Relaxed crystal structures

GeAsTe3 (P21/m), relaxed in r2SCAN+rVV10:
{"group": "P2_1/m", "cell": {"a": 7.128, "b": 3.934, "c": 10.529, "beta": 103.98}, "sites": [["Ge", "2e", 0.2267, 0.25, 0.0036], ["As", "2e", 0.3803, 0.25, 0.3507], ["Te", "2e", 0.5157, 0.25, 0.8295], ["Te", "2e", 0.7468, 0.25, 0.495], ["Te", "2e", 0.9672, 0.25, 0.1656]]}

AuGeTe (Pca21), relaxed in r2SCAN+rVV10:
{"group": "Pca2_1", "cell": {"a": 6.485, "b": 6.602, "c": 6.495}, "sites": [["Au", "4a", 0.0172, 0.2232, 0], ["Ge", "4a", 0.6177, 0.8777, 0.6265], ["Te", "4a", 0.3799, 0.6343, 0.3871]]}

GeNbTe6 (Pm), relaxed in r2SCAN+rVV10:
{"group": "Pm", "cell": {"a": 5.919, "b": 3.717, "c": 10.665, "beta": 103.17}, "sites": [["Nb", "1a", 0.288, 0, 0.666], ["Te", "1a", 0.7367, 0, 0.5698], ["Te", "1a", 0.4261, 0, 0.1609], ["Te", "1a", 0.9456, 0, 0.1157], ["Ge", "1b", 0.5871, 0.5, 0.3661], ["Te", "1b", 0.1846, 0.5, 0.4559], ["Te", "1b", 0.5895, 0.5, 0.828], ["Te", "1b", 0.1115, 0.5, 0.8248]]}

Er4GeTe3 (Pm-3m), relaxed in r2SCAN+rVV10:
{"group": "Pm-3m", "cell": {"a": 5.993}, "sites": [["Ge", "1a", 0, 0, 0], ["Te", "3c", 0, 0.5, 0.5], ["Er", "1b", 0.5, 0.5, 0.5], ["Er", "3d", 0.5, 0, 0]]}
